Relaxed structures from a DFT study of SiH3 adsorbed on Si-terminated TaSi2(10-12)

They can include metastable forms and reference structures, such as a clean host or a free molecule. Learned potentials proposed many of the starting structures, and made any amorphous part.

A slab (H3Si61Ta27), relaxed in rev-vdW-DF2 with the first 45 atoms held:
91
Lattice="14.3049 0 0 -4.6427 10.6756 0 0 0 22.5" pbc="T T F"
Si 10.787 1.638 6
Si 6.519 2.264 6.038
Si -0.298 5.197 6
Si 9.74 5.822 6.038
Si 2.923 8.755 6
Si -1.344 9.381 6.038
Si 13.721 0.529 6.488
Si 2.636 4.087 6.488
Si 5.857 7.646 6.488
Ta 8.317 0.564 6.88
Si 4.068 1.101 6.86
Ta 11.538 4.123 6.88
Si 7.289 4.66 6.86
Ta 0.454 7.681 6.88
Si 10.509 8.218 6.86
Ta 0.257 3.004 7.31
Ta 3.478 6.563 7.31
Ta 6.698 10.121 7.31
Ta 1.67 0.107 7.74
Ta 4.891 3.665 7.74
Ta 8.112 7.224 7.74
Si 9.069 3.049 7.759
Si -2.015 6.607 7.759
Si 1.205 10.166 7.759
Si 12.182 1.921 8.132
Si 1.098 5.48 8.132
Si 4.319 9.038 8.132
Si 6.761 2.045 8.581
Si 2.493 2.671 8.62
Si 9.981 5.604 8.581
Si 5.714 6.229 8.62
Si -1.103 9.162 8.581
Si 8.935 9.788 8.62
Si 9.695 0.936 9.069
Si -1.389 4.494 9.069
Si 1.831 8.053 9.069
Si 0.042 1.508 9.442
Si 3.263 5.067 9.442
Si 6.483 8.625 9.442
Ta 4.291 0.971 9.461
Ta 7.512 4.53 9.461
Ta 10.733 8.088 9.461
Ta 10.536 3.411 9.891
Ta -0.548 6.97 9.891
Ta 2.672 10.528 9.891
Ta 11.952 0.515 10.307
Si 5.032 3.435 10.298
Ta 0.86 4.075 10.305
Si 8.282 7.019 10.333
Ta 4.085 7.64 10.303
Si -2.822 10.562 10.315
Si 8.178 2.32 10.695
Si 11.393 5.885 10.743
Si 0.313 9.447 10.688
Si 12.773 3.085 11.169
Si 5.914 6.013 11.204
Si 1.699 6.635 11.157
Si 4.913 10.195 11.176
Si 2.696 2.457 11.257
Si 9.134 9.54 11.257
Si 8.885 4.9 11.641
Si 5.645 1.359 11.715
Si -2.201 8.475 11.7
Ta 0.269 1.409 12.028
Ta 3.513 4.963 12.019
Ta 6.717 8.527 12.032
Si 10.409 1.924 12.227
Si -0.665 5.472 12.19
Si 2.542 9.041 12.203
Ta 6.52 3.802 12.349
Ta 3.327 0.231 12.39
Ta 9.769 7.321 12.554
Ta 7.906 0.906 12.84
Ta 0.077 8.036 12.824
Si 1.136 3.84 12.945
Si 12.189 0.242 12.96
Ta 11.127 4.503 12.957
Si 4.332 7.376 12.952
Si 4.146 2.67 13.239
Si 7.319 6.24 13.228
Si -3.693 9.845 13.198
Si 12.748 2.596 13.569
Si 8.761 3.293 13.575
Si 1.725 6.23 13.564
Si -2.09 6.923 13.607
Si 4.862 9.738 13.583
Si 1.008 10.433 13.621
H 9.751 7.335 14.466
Si 9.409 5.639 14.56
H 11.02 5.003 14.796
H 9.168 5.699 16.032

A slab (H3Si61Ta27), relaxed in rev-vdW-DF2 with the first 45 atoms held:
91
Lattice="14.3049 0 0 -4.6427 10.6756 0 0 0 22.5" pbc="T T F"
Si 10.787 1.638 6
Si 6.519 2.264 6.038
Si -0.298 5.197 6
Si 9.74 5.822 6.038
Si 2.923 8.755 6
Si -1.344 9.381 6.038
Si 13.721 0.529 6.488
Si 2.636 4.087 6.488
Si 5.857 7.646 6.488
Ta 8.317 0.564 6.88
Si 4.068 1.101 6.86
Ta 11.538 4.123 6.88
Si 7.289 4.66 6.86
Ta 0.454 7.681 6.88
Si 10.509 8.218 6.86
Ta 0.257 3.004 7.31
Ta 3.478 6.563 7.31
Ta 6.698 10.121 7.31
Ta 1.67 0.107 7.74
Ta 4.891 3.665 7.74
Ta 8.112 7.224 7.74
Si 9.069 3.049 7.759
Si -2.015 6.607 7.759
Si 1.205 10.166 7.759
Si 12.182 1.921 8.132
Si 1.098 5.48 8.132
Si 4.319 9.038 8.132
Si 6.761 2.045 8.581
Si 2.493 2.671 8.62
Si 9.981 5.604 8.581
Si 5.714 6.229 8.62
Si -1.103 9.162 8.581
Si 8.935 9.788 8.62
Si 9.695 0.936 9.069
Si -1.389 4.494 9.069
Si 1.831 8.053 9.069
Si 0.042 1.508 9.442
Si 3.263 5.067 9.442
Si 6.483 8.625 9.442
Ta 4.291 0.971 9.461
Ta 7.512 4.53 9.461
Ta 10.733 8.088 9.461
Ta 10.536 3.411 9.891
Ta -0.548 6.97 9.891
Ta 2.672 10.528 9.891
Ta 11.946 0.517 10.298
Si 5.056 3.452 10.311
Ta 0.871 4.067 10.302
Si 8.266 7.001 10.309
Ta 4.084 7.628 10.297
Si -2.811 10.563 10.329
Si 8.178 2.324 10.694
Si 11.4 5.885 10.694
Si 0.311 9.448 10.702
Si 12.772 3.089 11.177
Si 1.683 6.649 11.172
Si 9.136 9.564 11.217
Si 4.915 10.2 11.168
Si 2.696 2.443 11.311
Si 5.925 6.018 11.255
Si 8.877 4.924 11.711
Si -2.222 8.48 11.724
Si 5.623 1.353 11.763
Ta 0.265 1.407 12.02
Ta 3.495 4.997 12.006
Ta 6.729 8.526 12.02
Si 10.405 1.924 12.202
Si -0.691 5.481 12.203
Si 2.557 9.027 12.179
Ta 6.57 3.79 12.376
Ta 9.763 7.344 12.384
Ta 3.314 0.2 12.459
Ta 7.913 0.914 12.835
Ta 11.135 4.476 12.839
Ta 0.05 8.021 12.838
Si 12.205 0.261 12.941
Si 1.101 3.823 12.942
Si 4.357 7.378 12.945
Si 7.367 6.224 13.242
Si -3.804 9.778 13.23
Si 4.213 2.82 13.251
Si 12.73 2.621 13.58
Si 8.873 3.31 13.609
Si 1.674 6.196 13.576
Si -2.214 6.867 13.619
Si 4.904 9.76 13.567
Si 1.072 10.351 13.614
H 2.838 0.149 14.402
Si 3.372 1.538 14.99
H 2.111 2.047 15.611
H 4.364 1.128 16.025

A slab (H3Si61Ta27), relaxed in rev-vdW-DF2 with the first 45 atoms held:
91
Lattice="14.3049 0 0 -4.6427 10.6756 0 0 0 22.5" pbc="T T F"
Si 10.787 1.638 6
Si 6.519 2.264 6.038
Si -0.298 5.197 6
Si 9.74 5.822 6.038
Si 2.923 8.755 6
Si -1.344 9.381 6.038
Si 13.721 0.529 6.488
Si 2.636 4.087 6.488
Si 5.857 7.646 6.488
Ta 8.317 0.564 6.88
Si 4.068 1.101 6.86
Ta 11.538 4.123 6.88
Si 7.289 4.66 6.86
Ta 0.454 7.681 6.88
Si 10.509 8.218 6.86
Ta 0.257 3.004 7.31
Ta 3.478 6.563 7.31
Ta 6.698 10.121 7.31
Ta 1.67 0.107 7.74
Ta 4.891 3.665 7.74
Ta 8.112 7.224 7.74
Si 9.069 3.049 7.759
Si -2.015 6.607 7.759
Si 1.205 10.166 7.759
Si 12.182 1.921 8.132
Si 1.098 5.48 8.132
Si 4.319 9.038 8.132
Si 6.761 2.045 8.581
Si 2.493 2.671 8.62
Si 9.981 5.604 8.581
Si 5.714 6.229 8.62
Si -1.103 9.162 8.581
Si 8.935 9.788 8.62
Si 9.695 0.936 9.069
Si -1.389 4.494 9.069
Si 1.831 8.053 9.069
Si 0.042 1.508 9.442
Si 3.263 5.067 9.442
Si 6.483 8.625 9.442
Ta 4.291 0.971 9.461
Ta 7.512 4.53 9.461
Ta 10.733 8.088 9.461
Ta 10.536 3.411 9.891
Ta -0.548 6.97 9.891
Ta 2.672 10.528 9.891
Ta 11.945 0.515 10.3
Si 5.049 3.442 10.307
Ta 0.863 4.072 10.304
Si 8.269 7.007 10.306
Ta 4.087 7.633 10.303
Si -2.823 10.557 10.302
Si 8.179 2.327 10.712
Si 11.397 5.885 10.694
Si 0.317 9.429 10.691
Si 2.705 2.468 11.24
Si 12.778 3.077 11.168
Si 1.696 6.636 11.178
Si 4.909 10.199 11.16
Si 5.92 6.027 11.259
Si 9.143 9.581 11.258
Si 5.671 1.36 11.743
Si 8.88 4.934 11.689
Si -2.219 8.479 11.71
Ta 0.295 1.409 12.021
Ta 3.516 4.972 12.02
Ta 6.733 8.525 12.015
Si 10.396 1.931 12.21
Si -0.689 5.465 12.202
Si 2.52 9.059 12.224
Ta 3.299 0.245 12.37
Ta 6.541 3.805 12.377
Ta 9.762 7.354 12.38
Ta 11.132 4.466 12.834
Ta 0.036 7.992 12.814
Si 12.214 0.273 12.934
Ta 7.956 0.93 12.896
Si 1.138 3.799 12.95
Si 4.326 7.378 12.953
Si 4.127 2.693 13.233
Si 7.384 6.233 13.226
Si -3.7 9.788 13.233
Si 4.955 9.741 13.541
Si 12.766 2.646 13.573
Si 8.865 3.388 13.609
Si 1.633 6.145 13.577
Si -2.229 6.866 13.611
Si 0.872 10.335 13.621
H 7.989 1.288 14.856
Si 6.689 0.546 15.411
H 6.019 1.652 16.15
H 2.612 10.197 16.332
